Relaxed surfaces of LiMn2As2Rb (P4/nmm)

Miller indices refer to the conventional cell with roughly a = 4.3 Å, c = 14.3 Å. A slab's termination, or an adsorbate's site, needn't be the most stable one. Unless it was free, the lattice is the bulk crystal's, which may come from another functional.

A (301) slab (32 As, 16 Li, 32 Mn and 16 Rb atoms, net moment 1 μB), relaxed in r2SCAN with the first 40 atoms held:
96
Lattice="4.3064 0 0 0 43.7754 0 0 0 27.7942" pbc="T T F"
Mn 1.077 2.27 11.695
As 1.077 23.923 11.672
As 3.23 3.707 11.837
Mn 3.23 25.36 11.814
Li 3.23 28.372 12.111
Rb 3.23 7.739 12.236
As 1.077 29.96 12.268
Mn 3.23 31.383 12.409
Mn 1.077 10.698 12.528
As 3.23 12.121 12.669
Rb 1.077 34.342 12.702
Li 1.077 13.709 12.826
Mn 1.077 16.721 13.123
As 1.077 38.374 13.1
Mn 3.23 39.811 13.242
As 3.23 18.158 13.265
Li 3.23 42.822 13.54
As 1.077 0.635 13.697
Rb 3.23 22.19 13.664
Mn 3.23 2.058 13.838
Mn 1.077 25.148 13.957
Rb 1.077 5.017 14.13
As 3.23 26.572 14.097
Li 1.077 28.16 14.254
As 1.077 9.049 14.529
Mn 1.077 31.171 14.552
Mn 3.23 10.486 14.671
As 3.23 32.608 14.694
Li 3.23 13.497 14.969
As 1.077 15.085 15.125
Rb 3.23 36.64 15.093
Mn 3.23 16.509 15.266
Mn 1.077 39.599 15.385
As 3.23 41.022 15.526
Rb 1.077 19.468 15.559
Li 1.077 42.61 15.683
Mn 1.077 1.846 15.98
As 1.077 23.499 15.957
As 3.23 3.284 16.123
Mn 3.23 24.937 16.099
Rb 3.23 9.173 7.375
As 3.23 12.678 8.423
Li 1.077 14.351 8.554
As 1.077 38.811 8.791
Rb 3.23 36.142 8.916
Rb 1.077 4.615 9.038
Mn 1.077 11.663 9.005
Rb 3.23 22.801 9
Mn 1.077 17.641 9.142
As 3.23 18.868 9.091
Li 3.23 43.024 9.221
Mn 3.23 39.864 9.274
As 1.077 0.975 9.402
As 3.23 27.01 9.81
Li 1.077 28.645 10.016
Mn 3.23 1.839 10.168
As 1.077 9.487 10.199
Mn 1.077 25.888 10.156
As 3.23 32.93 10.327
Mn 3.23 10.924 10.436
Mn 1.077 31.754 10.476
Li 3.23 14.015 10.705
As 1.077 15.625 10.794
Mn 3.23 17.074 10.93
Mn 1.077 39.912 11.112
As 3.23 41.444 11.266
Rb 1.077 20.115 11.404
Li 1.077 42.97 11.396
Rb 3.23 7.091 16.391
Li 3.23 28.012 16.398
As 1.077 29.538 16.528
Mn 3.23 31.07 16.682
Mn 1.077 10.133 16.864
As 3.23 11.582 17
Li 1.077 13.191 17.09
Mn 3.23 39.228 17.319
Mn 1.077 16.282 17.358
As 1.077 38.052 17.467
Mn 3.23 1.319 17.638
As 3.23 17.72 17.595
Mn 1.077 25.368 17.626
Li 3.23 42.336 17.778
As 1.077 0.197 17.984
As 3.23 26.231 18.392
Mn 1.077 31.118 18.52
Li 1.077 27.958 18.573
As 1.077 8.339 18.703
Mn 3.23 9.565 18.652
Rb 1.077 4.406 18.795
Mn 3.23 15.543 18.789
Rb 3.23 22.592 18.757
Rb 1.077 34.84 18.878
As 3.23 32.171 19.004
Li 3.23 12.855 19.24
As 1.077 14.528 19.371
Rb 1.077 18.033 20.419

A (301) slab (32 As, 16 Li, 32 Mn and 16 Rb atoms, net moment 1.1 μB), relaxed in r2SCAN with the first 40 atoms held:
96
Lattice="4.3064 0 0 0 43.7754 0 0 0 27.7942" pbc="T T F"
Mn 1.077 2.27 11.695
As 1.077 23.923 11.672
As 3.23 3.707 11.837
Mn 3.23 25.36 11.814
Li 3.23 28.372 12.111
Rb 3.23 7.739 12.236
As 1.077 29.96 12.268
Mn 3.23 31.383 12.409
Mn 1.077 10.698 12.528
As 3.23 12.121 12.669
Rb 1.077 34.342 12.702
Li 1.077 13.709 12.826
Mn 1.077 16.721 13.123
As 1.077 38.374 13.1
Mn 3.23 39.811 13.242
As 3.23 18.158 13.265
Li 3.23 42.822 13.54
As 1.077 0.635 13.697
Rb 3.23 22.19 13.664
Mn 3.23 2.058 13.838
Mn 1.077 25.148 13.957
Rb 1.077 5.017 14.13
As 3.23 26.572 14.097
Li 1.077 28.16 14.254
As 1.077 9.049 14.529
Mn 1.077 31.171 14.552
Mn 3.23 10.486 14.671
As 3.23 32.608 14.694
Li 3.23 13.497 14.969
As 1.077 15.085 15.125
Rb 3.23 36.64 15.093
Mn 3.23 16.509 15.266
Mn 1.077 39.599 15.385
As 3.23 41.022 15.526
Rb 1.077 19.468 15.559
Li 1.077 42.61 15.683
Mn 1.077 1.846 15.98
As 1.077 23.499 15.957
As 3.23 3.284 16.123
Mn 3.23 24.937 16.099
Rb 3.23 9.063 7.421
As 3.23 12.669 8.42
Li 1.077 14.33 8.561
Mn 1.077 11.623 8.944
Rb 3.23 36.054 8.869
As 1.077 38.707 8.939
Rb 1.077 4.63 9.019
Rb 3.23 22.777 9.003
Mn 1.077 17.643 9.137
As 3.23 18.872 9.09
Li 3.23 43.016 9.236
As 1.077 0.964 9.408
Mn 3.23 39.76 9.367
As 3.23 27.013 9.809
Li 1.077 28.65 10.014
Mn 3.23 1.858 10.143
As 1.077 9.487 10.209
Mn 1.077 25.888 10.153
Mn 3.23 10.928 10.427
As 3.23 32.932 10.366
Mn 1.077 31.771 10.493
Li 3.23 14.011 10.704
As 1.077 15.626 10.79
Mn 3.23 17.075 10.929
Mn 1.077 39.947 11.149
As 3.23 41.446 11.275
Rb 1.077 20.111 11.408
Li 1.077 42.978 11.407
Rb 3.23 7.095 16.386
Li 3.23 28.004 16.387
As 1.077 29.536 16.519
Mn 3.23 31.035 16.645
Mn 1.077 10.132 16.865
As 3.23 11.58 17.005
Li 1.077 13.196 17.09
Mn 3.23 39.211 17.301
Mn 1.077 16.279 17.367
As 1.077 38.05 17.428
Mn 3.23 1.318 17.642
As 3.23 17.72 17.586
Mn 1.077 25.348 17.651
Li 3.23 42.332 17.78
As 1.077 0.194 17.985
As 3.23 26.243 18.386
Mn 1.077 31.222 18.427
Li 1.077 27.966 18.559
As 1.077 8.334 18.704
Mn 3.23 9.563 18.657
Rb 1.077 4.429 18.791
Rb 3.23 22.576 18.775
Mn 3.23 15.583 18.85
As 3.23 32.275 18.855
Rb 1.077 34.928 18.925
Li 3.23 12.876 19.233
As 1.077 14.538 19.375
Rb 1.077 18.144 20.373
